Relaxed structures: P63mc BeO(0001)B on P63/mmc MoS2(0001)

4 cells of BeO(0001)B on 3 of MoS2(0001), with [2-1-10] along [1-100]; the film is strained by +2.3% and +2.3% in the plane and −0.7% along its normal. The learned potential PET-MAD placed the film on the substrate, for up to three pairs of terminations. DFT then relaxed up to 6 Å on each side of the interface, with the rest of the substrate held and the rest of the film rigid, and the same atoms of each slab alone.

The interface (36 Be, 12 Mo, 36 O and 24 S atoms), relaxed in r2SCAN+rVV10:
108
Lattice="0 5.4989 0 -4.7622 -2.7494 0 0 0 56" pbc="T T F"
S -3.176 -1.832 6.984
S -1.589 0.918 6.984
S -0.001 3.667 6.984
Mo -1.59 -0.916 8.539
Mo -3.177 1.833 8.539
Mo -0.002 1.833 8.539
S -3.177 -1.831 10.095
S -1.589 0.918 10.095
S -0.002 3.668 10.095
S -1.587 -0.916 13.145
S -3.175 1.833 13.145
S 0 1.833 13.145
Mo -3.175 -1.833 14.7
Mo -1.587 0.916 14.7
Mo 0 3.666 14.7
S -1.587 -0.916 16.256
S -3.175 1.833 16.256
S 0 1.833 16.256
S -3.175 -1.833 19.346
S -1.587 0.916 19.346
S 0 3.666 19.346
Mo -1.587 -0.916 20.902
Mo -3.175 1.833 20.902
Mo 0 1.833 20.902
S -3.175 -1.833 22.457
S -1.587 0.916 22.457
S 0 3.666 22.457
S -3.202 0 25.527
S -0.028 0 25.504
S -1.615 2.75 25.506
Mo -0.044 1.822 27.065
Mo -3.204 1.853 27.065
Mo -1.597 4.574 27.066
S -3.204 0.001 28.599
S -0.028 0 28.625
S -1.615 2.75 28.622
Be -3.217 0.001 30.849
O -2.477 -1.284 31.49
O -4.701 0.001 31.489
O -2.477 1.285 31.49
O -0.044 0.001 31.659
Be -1.631 2.75 31.891
Be -4.063 -1.461 32.12
Be -1.53 0.001 32.12
Be -4.063 1.463 32.12
O -1.631 2.75 33.62
O -4.011 -1.371 33.739
O -1.634 0.001 33.739
O -4.011 1.373 33.739
Be -2.423 -1.379 34.223
Be -2.423 1.38 34.223
Be -0.049 2.75 34.223
Be -0.044 0.001 34.251
O -2.425 -1.374 35.873
O -0.044 0 35.873
O -2.425 1.375 35.873
O -0.044 2.75 35.873
Be -4.012 -1.374 36.393
Be -1.631 0 36.393
Be -4.012 1.375 36.393
Be -1.631 2.75 36.393
O -4.012 -1.374 38.042
O -1.631 0 38.042
O -4.012 1.375 38.042
O -1.631 2.75 38.042
Be -2.425 -1.374 38.561
Be -0.044 0.001 38.561
Be -2.425 1.376 38.561
Be -0.044 2.75 38.561
O -2.425 -1.374 40.211
O -0.044 0 40.211
O -2.425 1.375 40.211
O -0.044 2.75 40.211
Be -4.012 -1.374 40.73
Be -1.631 0 40.73
Be -4.012 1.375 40.73
Be -1.631 2.75 40.73
O -4.012 -1.374 42.38
O -1.631 0 42.38
O -4.012 1.375 42.38
O -1.631 2.75 42.38
Be -2.425 -1.374 42.898
Be -0.044 0.001 42.898
Be -2.425 1.376 42.898
Be -0.044 2.75 42.898
O -2.425 -1.374 44.548
O -0.044 0 44.548
O -2.425 1.375 44.548
O -0.044 2.75 44.548
Be -4.012 -1.374 45.067
Be -1.631 0 45.067
Be -4.012 1.375 45.067
Be -1.631 2.75 45.067
O -4.018 -1.387 46.711
O -1.618 -0.002 46.711
O -4.018 1.383 46.711
O -1.631 2.747 46.699
Be -0.043 -0.001 47.155
Be -2.403 1.408 47.271
Be -0.083 2.748 47.27
Be -2.403 4.088 47.27
O -2.469 -1.301 48.863
O -4.722 0 48.863
O -0.043 -0.001 48.897
O -2.468 1.299 48.863
Be -3.991 -1.337 49.039
Be -1.675 -0.001 49.039
Be -3.99 1.335 49.038

The strained slab of P63mc BeO(0001)B alone (36 Be and 36 O atoms), relaxed in r2SCAN+rVV10:
72
Lattice="0 5.4989 0 -4.7622 -2.7494 0 0 0 32" pbc="T T F"
Be -0.842 1.374 6.965
O -0.101 0.091 7.486
O -2.324 1.374 7.486
O -0.101 2.658 7.486
O -2.429 -1.375 7.643
Be -4.017 1.374 7.888
Be -3.897 -1.375 8.125
Be -1.696 -0.104 8.124
Be -1.696 2.853 8.124
O -4.016 1.374 9.614
O -4.017 -1.375 9.737
O -1.635 0 9.736
O -1.635 2.748 9.736
Be -0.046 -0.005 10.228
Be -2.434 1.374 10.228
Be -0.046 2.753 10.228
Be -2.429 -1.375 10.26
O -2.429 -1.375 11.873
O -0.048 -0.001 11.873
O -2.429 1.374 11.873
O -0.048 2.749 11.873
Be -4.016 -1.375 12.392
Be -1.635 -0.001 12.392
Be -4.016 1.374 12.392
Be -1.635 2.749 12.392
O -4.016 -1.376 14.042
O -1.635 -0.001 14.042
O -4.016 1.374 14.042
O -1.635 2.749 14.042
Be -2.429 -1.375 14.561
Be -0.048 0 14.561
Be -2.429 1.374 14.561
Be -0.048 2.749 14.561
O -2.429 -1.375 16.21
O -0.048 -0.001 16.21
O -2.429 1.374 16.21
O -0.048 2.749 16.21
Be -4.016 -1.375 16.73
Be -1.635 -0.001 16.73
Be -4.016 1.374 16.73
Be -1.635 2.749 16.73
O -4.016 -1.376 18.379
O -1.635 -0.001 18.379
O -4.016 1.374 18.379
O -1.635 2.749 18.379
Be -2.429 -1.375 18.898
Be -0.048 0 18.898
Be -2.429 1.374 18.898
Be -0.048 2.749 18.898
O -2.429 -1.375 20.548
O -0.048 -0.001 20.548
O -2.429 1.374 20.548
O -0.048 2.749 20.548
Be -4.016 -1.375 21.067
Be -1.635 -0.001 21.067
Be -4.016 1.374 21.067
Be -1.635 2.749 21.067
O -4.022 -1.388 22.711
O -1.622 -0.004 22.711
O -4.022 1.382 22.711
O -1.635 2.746 22.699
Be -0.047 -0.003 23.155
Be -2.407 1.407 23.271
Be -0.087 2.747 23.27
Be -2.407 4.087 23.27
O -2.473 -1.302 24.863
O -4.726 -0.002 24.863
O -0.047 -0.002 24.897
O -2.472 1.298 24.863
Be -3.996 -1.338 25.039
Be -1.679 -0.002 25.039
Be -3.994 1.334 25.037

The interface (36 Be, 12 Mo, 36 O and 24 S atoms), relaxed in r2SCAN+rVV10:
108
Lattice="0 5.4989 0 -4.7622 -2.7494 0 0 0 57.6" pbc="T T F"
S -3.176 -1.832 7.123
S -1.589 0.918 7.123
S -0.001 3.667 7.123
Mo -1.59 -0.916 8.678
Mo -3.177 1.833 8.678
Mo -0.002 1.833 8.678
S -3.177 -1.831 10.234
S -1.589 0.918 10.234
S -0.002 3.668 10.234
S -1.587 -0.916 13.284
S -3.175 1.833 13.284
S 0 1.833 13.284
Mo -3.175 -1.833 14.84
Mo -1.587 0.916 14.84
Mo 0 3.666 14.84
S -1.587 -0.916 16.395
S -3.175 1.833 16.395
S 0 1.833 16.395
S -3.175 -1.833 19.485
S -1.587 0.916 19.485
S 0 3.666 19.485
Mo -1.587 -0.916 21.041
Mo -3.175 1.833 21.041
Mo 0 1.833 21.041
S -3.175 -1.833 22.596
S -1.587 0.916 22.596
S 0 3.666 22.596
S -3.167 -0.016 25.64
S -4.754 2.733 25.646
S -1.579 2.733 25.638
Mo -4.755 -0.933 27.194
Mo -3.166 1.817 27.194
Mo -1.579 4.565 27.194
S -3.167 -0.017 28.734
S -1.579 2.733 28.733
S -4.754 2.733 28.771
O -4.76 -0.04 31.543
O -2.369 1.34 31.543
O -2.371 4.079 31.543
Be -3.167 -0.04 31.912
Be -0.926 1.579 32.016
Be -2.884 2.709 32.016
Be -0.928 3.839 32.016
O -0.775 1.316 33.602
O -3.188 2.709 33.602
O -0.776 4.102 33.602
O -3.167 -0.04 33.657
Be -4.718 -0.041 34.14
Be -2.391 1.303 34.14
Be -4.754 2.709 34.139
Be -2.392 4.115 34.14
O -4.755 -0.041 35.778
O -2.374 1.334 35.778
O -4.755 2.709 35.778
O -2.374 4.083 35.778
Be -3.168 -0.04 36.297
Be -0.787 1.335 36.297
Be -3.168 2.709 36.297
Be -0.787 4.084 36.297
O -3.168 -0.041 37.946
O -0.786 1.334 37.946
O -3.168 2.709 37.946
O -0.786 4.083 37.946
Be -4.755 -0.041 38.466
Be -2.374 1.334 38.466
Be -4.755 2.709 38.466
Be -2.374 4.083 38.466
O -4.755 -0.041 40.115
O -2.374 1.334 40.115
O -4.755 2.709 40.115
O -2.374 4.083 40.115
Be -3.168 -0.04 40.634
Be -0.787 1.335 40.634
Be -3.168 2.709 40.634
Be -0.787 4.084 40.634
O -3.168 -0.041 42.284
O -0.786 1.334 42.284
O -3.168 2.709 42.284
O -0.786 4.083 42.284
Be -4.755 -0.041 42.803
Be -2.374 1.334 42.803
Be -4.755 2.709 42.803
Be -2.374 4.083 42.803
O -4.755 -0.041 44.453
O -2.374 1.334 44.453
O -4.755 2.709 44.453
O -2.374 4.083 44.453
Be -3.168 -0.04 44.971
Be -0.787 1.335 44.971
Be -3.168 2.709 44.971
Be -0.787 4.084 44.971
O -3.186 -0.037 46.606
O -0.788 1.349 46.615
O -3.146 2.691 46.632
O -0.798 4.088 46.609
Be -4.749 -0.043 47.06
Be -4.729 2.732 47.084
Be -2.416 4.088 47.06
Be -2.361 1.317 47.262
O -4.746 2.686 48.694
O 0 2.803 48.656
O -2.385 4.1 48.769
Be -0.795 4.123 48.815
O -2.267 1.191 48.885
Be -3.225 -0.035 49.244
Be -0.713 1.393 49.321
Be -3.583 3.309 49.582
O -4.267 -1.249 50.519

The strained slab of P63mc BeO(0001)B alone (36 Be and 36 O atoms), relaxed in r2SCAN+rVV10:
72
Lattice="0 5.4989 0 -4.7622 -2.7494 0 0 0 32" pbc="T T F"
O -2.372 1.334 6.509
O -0.002 2.703 6.509
O -2.372 4.071 6.509
Be -3.169 -0.047 6.881
Be -0.934 1.58 6.992
Be -2.878 2.702 6.992
Be -0.934 3.825 6.992
O -3.169 -0.047 8.631
O -0.778 1.31 8.576
O -3.189 2.702 8.576
O -0.778 4.095 8.576
Be -4.72 -0.047 9.116
Be -2.394 1.296 9.116
Be -4.756 2.702 9.115
Be -2.394 4.109 9.116
O -4.756 -0.047 10.753
O -2.375 1.327 10.753
O -4.756 2.702 10.753
O -2.375 4.077 10.753
Be -3.169 -0.047 11.272
Be -0.788 1.328 11.272
Be -3.169 2.703 11.272
Be -0.788 4.077 11.272
O -3.169 -0.047 12.921
O -0.788 1.327 12.921
O -3.169 2.702 12.921
O -0.788 4.077 12.921
Be -4.756 -0.047 13.441
Be -2.375 1.327 13.441
Be -4.756 2.702 13.441
Be -2.375 4.077 13.441
O -4.756 -0.047 15.09
O -2.375 1.327 15.09
O -4.756 2.702 15.09
O -2.375 4.077 15.09
Be -3.169 -0.047 15.609
Be -0.788 1.328 15.609
Be -3.169 2.703 15.609
Be -0.788 4.077 15.609
O -3.169 -0.047 17.259
O -0.788 1.327 17.259
O -3.169 2.702 17.259
O -0.788 4.077 17.259
Be -4.756 -0.047 17.778
Be -2.375 1.327 17.778
Be -4.756 2.702 17.778
Be -2.375 4.077 17.778
O -4.756 -0.047 19.428
O -2.375 1.327 19.428
O -4.756 2.702 19.428
O -2.375 4.077 19.428
Be -3.169 -0.047 19.946
Be -0.788 1.328 19.946
Be -3.169 2.703 19.946
Be -0.788 4.077 19.946
O -3.188 -0.044 21.581
O -0.79 1.343 21.59
O -3.147 2.684 21.607
O -0.799 4.081 21.584
Be -4.751 -0.05 22.036
Be -2.418 4.082 22.035
Be -4.731 2.725 22.059
Be -2.363 1.31 22.237
O -0.001 2.796 23.631
O -4.748 2.68 23.67
O -2.387 4.093 23.744
Be -0.797 4.117 23.79
O -2.268 1.184 23.86
Be -3.227 -0.041 24.219
Be -0.715 1.386 24.296
Be -3.585 3.302 24.557
O -4.269 -1.256 25.494
